Relaxed structures: Fm-3m Pd(111) on P4/nmm LaCuOSe(102)

15 cells of Pd(111) on 2 of LaCuOSe(102), with [10-1] along [010]; the film is strained by −0.2% and −2.2% in the plane and +1.4% along its normal. The learned potential PET-MAD placed the film on the substrate, for up to three pairs of terminations. DFT then relaxed up to 6 Å on each side of the interface, with the rest of the substrate held and the rest of the film rigid, and the same atoms of each slab alone.

The interface (Cu28La28O28Pd90Se28), relaxed in r2SCAN+rVV10:
202
Lattice="-8.0851 0 0 -4.0426 -11.9122 0 0 0 46.08" pbc="T T F"
O -8.085 -10.513 6.791
O -4.043 -10.513 6.791
Se -8.086 -2.017 7.149
Se -4.043 -2.017 7.149
Cu -8.084 -4.402 7.309
Cu -4.041 -4.402 7.309
La -10.111 -11.425 7.54
La -6.068 -11.425 7.54
La -8.087 -8.292 7.467
La -4.044 -8.292 7.467
Se -6.064 -5.675 7.546
Se -2.022 -5.675 7.546
O -10.107 -9.166 8.234
O -6.065 -9.166 8.234
Cu -6.062 -3.044 8.234
Cu -2.02 -3.044 8.234
Cu -8.08 -1.849 9.614
Cu -4.037 -1.849 9.614
O -8.086 -7.809 9.718
O -4.043 -7.809 9.718
Se -8.084 -11.301 10.173
Se -4.041 -11.301 10.173
La -8.086 -5.504 10.341
La -4.044 -5.504 10.341
La -10.108 -8.705 10.588
La -6.066 -8.705 10.588
Se -6.061 -2.913 10.699
Se -2.019 -2.913 10.699
O -10.106 -6.419 11.171
O -6.064 -6.419 11.171
Cu -6.061 -0.474 11.151
Cu -2.018 -0.474 11.151
Cu -8.085 -10.975 12.649
Cu -4.043 -10.975 12.649
O -8.085 -5.019 12.649
O -4.043 -5.019 12.649
Se -8.085 -8.524 13.135
Se -4.043 -8.524 13.135
La -8.085 -2.74 13.294
La -4.043 -2.74 13.294
La -6.064 -5.927 13.487
La -2.021 -5.927 13.487
Se -6.064 -0.143 13.646
Se -2.021 -0.143 13.646
Cu -10.106 -9.603 14.133
Cu -6.064 -9.603 14.133
O -6.064 -3.647 14.133
O -2.021 -3.647 14.133
Cu -8.085 -8.231 15.617
Cu -4.043 -8.231 15.617
O -8.085 -2.275 15.617
O -4.043 -2.275 15.617
Se -8.085 -5.78 16.104
Se -4.043 -5.78 16.104
La -8.085 -11.908 16.263
La -4.043 -11.908 16.263
La -6.064 -3.183 16.456
La -2.021 -3.183 16.456
Se -10.106 -9.311 16.615
Se -6.064 -9.311 16.615
Cu -10.106 -6.86 17.102
Cu -6.064 -6.86 17.102
O -6.064 -0.903 17.102
O -2.021 -0.903 17.102
O -8.085 -11.444 18.586
O -4.043 -11.444 18.586
Cu -8.085 -5.488 18.586
Cu -4.043 -5.488 18.586
Se -8.085 -3.036 19.073
Se -4.043 -3.036 19.073
La -8.085 -9.164 19.232
La -4.043 -9.164 19.232
La -6.064 -0.439 19.425
La -2.021 -0.439 19.425
Se -10.106 -6.567 19.584
Se -6.064 -6.567 19.584
O -10.106 -10.072 20.071
O -6.064 -10.072 20.071
Cu -6.064 -4.116 20.071
Cu -2.021 -4.116 20.071
O -4.041 -8.705 21.54
Cu -8.082 -2.733 21.538
Cu -4.039 -2.739 21.527
O -8.084 -8.708 21.563
Se -8.084 -0.284 22.051
Se -4.04 -0.322 22.126
La -8.083 -6.413 22.208
La -4.04 -6.423 22.179
La -10.102 -9.604 22.398
La -6.066 -9.603 22.398
Se -6.078 -3.84 22.531
Se -2.002 -3.839 22.531
Cu -6.072 -1.412 22.894
Cu -2.01 -1.41 22.9
O -10.092 -7.329 23.018
O -6.073 -7.329 23.018
O -4.039 -5.87 24.446
Cu -4.044 -11.836 24.541
O -8.081 -5.888 24.534
Se -4.04 -9.348 24.927
La -4.039 -3.549 25.024
Se -8.084 -9.443 25.225
La -8.081 -3.633 25.219
La -10.13 -6.78 25.353
La -6.032 -6.779 25.353
Se -6.127 -1.082 25.453
Se -1.96 -1.078 25.46
Cu -10.283 -10.48 25.89
Cu -5.888 -10.477 25.883
O -5.983 -4.436 25.875
O -2.092 -4.436 25.874
Cu -8.086 -11.874 25.977
Pd -8.07 -8.987 27.792
Pd -6.714 -1.79 27.839
Pd -1.355 -1.791 27.839
Pd -4.033 -11.311 27.877
Pd -5.407 -4.234 27.898
Pd -2.654 -4.234 27.898
Pd -4.036 -1.826 27.938
Pd -10.78 -8.935 27.967
Pd -5.359 -8.938 27.961
Pd -4.028 -6.589 28.006
Pd -9.427 -11.336 28.123
Pd -6.726 -11.335 28.12
Pd -9.389 -6.605 28.114
Pd -6.743 -6.608 28.126
Pd -8.073 -4.215 28.083
Pd -4.037 -3.429 30.134
Pd -6.719 -3.369 30.244
Pd -1.357 -3.364 30.243
Pd -8.081 -1.015 30.176
Pd -10.796 -10.543 30.288
Pd -8.08 -10.537 30.325
Pd -5.364 -10.542 30.29
Pd -9.419 -8.191 30.279
Pd -6.744 -8.194 30.28
Pd -4.04 -8.148 30.291
Pd -5.386 -5.766 30.307
Pd -2.684 -5.766 30.299
Pd -5.38 -1.029 30.284
Pd -2.699 -1.026 30.283
Pd -8.078 -5.758 30.37
Pd -4.047 -4.936 32.529
Pd -8.091 -2.557 32.516
Pd -5.385 -2.574 32.515
Pd -2.712 -2.573 32.514
Pd -6.749 -0.196 32.531
Pd -1.347 -0.196 32.532
Pd -9.444 -9.717 32.553
Pd -6.739 -9.718 32.553
Pd -4.048 -9.714 32.551
Pd -8.092 -7.341 32.556
Pd -5.397 -7.327 32.554
Pd -2.699 -7.323 32.551
Pd -9.441 -4.928 32.562
Pd -6.739 -4.93 32.565
Pd -4.049 -0.191 32.565
Pd -9.449 -11.248 34.81
Pd -6.754 -11.248 34.81
Pd -4.059 -11.248 34.81
Pd -10.796 -8.866 34.81
Pd -8.101 -8.866 34.81
Pd -5.406 -8.866 34.81
Pd -9.449 -6.483 34.81
Pd -6.754 -6.483 34.81
Pd -4.059 -6.483 34.81
Pd -8.102 -4.101 34.81
Pd -5.406 -4.101 34.81
Pd -2.711 -4.101 34.81
Pd -6.754 -1.718 34.81
Pd -4.059 -1.718 34.81
Pd -1.364 -1.718 34.81
Pd -10.795 -10.448 37.066
Pd -8.1 -10.448 37.066
Pd -5.405 -10.448 37.066
Pd -9.448 -8.066 37.066
Pd -6.753 -8.066 37.066
Pd -4.058 -8.066 37.066
Pd -8.1 -5.684 37.066
Pd -5.405 -5.684 37.066
Pd -2.71 -5.684 37.066
Pd -6.753 -3.301 37.066
Pd -4.058 -3.301 37.066
Pd -1.363 -3.301 37.066
Pd -8.1 -0.919 37.066
Pd -5.405 -0.919 37.066
Pd -2.71 -0.919 37.066
Pd -9.446 -9.645 39.35
Pd -6.751 -9.645 39.35
Pd -4.056 -9.645 39.35
Pd -8.099 -7.262 39.35
Pd -5.404 -7.262 39.35
Pd -2.709 -7.262 39.35
Pd -9.446 -4.88 39.35
Pd -6.751 -4.88 39.35
Pd -4.056 -4.88 39.35
Pd -8.099 -2.498 39.35
Pd -5.404 -2.498 39.35
Pd -2.709 -2.498 39.35
Pd -6.751 -0.115 39.35
Pd -4.056 -0.115 39.35
Pd -1.361 -0.115 39.35

The strained slab of Fm-3m Pd(111) alone (Pd90), relaxed in r2SCAN+rVV10:
90
Lattice="-8.0851 0 0 -4.0426 -11.9122 0 0 0 25.6" pbc="T T F"
Pd -9.414 -11.4 7.136
Pd -6.72 -11.399 7.134
Pd -4.024 -11.4 7.137
Pd -10.76 -9.017 7.136
Pd -8.066 -9.017 7.136
Pd -5.37 -9.018 7.135
Pd -9.415 -6.635 7.134
Pd -6.719 -6.635 7.134
Pd -4.024 -6.635 7.134
Pd -8.068 -4.253 7.136
Pd -5.373 -4.253 7.135
Pd -2.678 -4.252 7.135
Pd -6.721 -1.87 7.136
Pd -4.025 -1.87 7.136
Pd -1.33 -1.87 7.136
Pd -10.77 -10.569 9.42
Pd -8.075 -10.57 9.419
Pd -5.38 -10.569 9.418
Pd -9.42 -8.186 9.42
Pd -6.725 -8.186 9.42
Pd -4.029 -8.187 9.418
Pd -8.072 -5.804 9.418
Pd -5.377 -5.804 9.419
Pd -2.682 -5.805 9.418
Pd -6.726 -3.422 9.419
Pd -4.031 -3.423 9.419
Pd -1.336 -3.423 9.419
Pd -8.075 -1.04 9.419
Pd -5.38 -1.04 9.42
Pd -2.685 -1.04 9.419
Pd -9.426 -9.74 11.672
Pd -6.731 -9.739 11.672
Pd -4.037 -9.739 11.673
Pd -8.079 -7.356 11.673
Pd -5.383 -7.357 11.672
Pd -2.688 -7.358 11.673
Pd -9.426 -4.974 11.672
Pd -6.731 -4.975 11.672
Pd -4.035 -4.974 11.673
Pd -8.078 -2.592 11.672
Pd -5.383 -2.592 11.672
Pd -2.688 -2.591 11.672
Pd -6.731 -0.21 11.672
Pd -4.036 -0.209 11.673
Pd -1.341 -0.209 11.672
Pd -9.425 -11.299 13.926
Pd -6.73 -11.299 13.926
Pd -4.035 -11.299 13.926
Pd -10.773 -8.917 13.926
Pd -8.078 -8.917 13.926
Pd -5.383 -8.917 13.926
Pd -9.425 -6.534 13.926
Pd -6.73 -6.534 13.926
Pd -4.035 -6.534 13.926
Pd -8.078 -4.152 13.926
Pd -5.383 -4.152 13.926
Pd -2.688 -4.152 13.926
Pd -6.73 -1.769 13.926
Pd -4.035 -1.769 13.926
Pd -1.34 -1.769 13.926
Pd -10.772 -10.499 16.182
Pd -8.076 -10.499 16.182
Pd -5.382 -10.499 16.182
Pd -9.424 -8.117 16.182
Pd -6.729 -8.117 16.182
Pd -4.034 -8.117 16.182
Pd -8.076 -5.734 16.182
Pd -5.381 -5.734 16.182
Pd -2.686 -5.734 16.182
Pd -6.729 -3.352 16.182
Pd -4.034 -3.352 16.182
Pd -1.339 -3.352 16.182
Pd -8.076 -0.969 16.182
Pd -5.381 -0.969 16.182
Pd -2.686 -0.969 16.182
Pd -9.423 -9.695 18.466
Pd -6.728 -9.695 18.466
Pd -4.032 -9.695 18.466
Pd -8.075 -7.313 18.466
Pd -5.38 -7.313 18.466
Pd -2.685 -7.313 18.466
Pd -9.423 -4.931 18.466
Pd -6.728 -4.931 18.466
Pd -4.032 -4.931 18.466
Pd -8.075 -2.548 18.466
Pd -5.38 -2.548 18.466
Pd -2.685 -2.548 18.466
Pd -6.728 -0.166 18.466
Pd -4.032 -0.166 18.466
Pd -1.337 -0.166 18.466
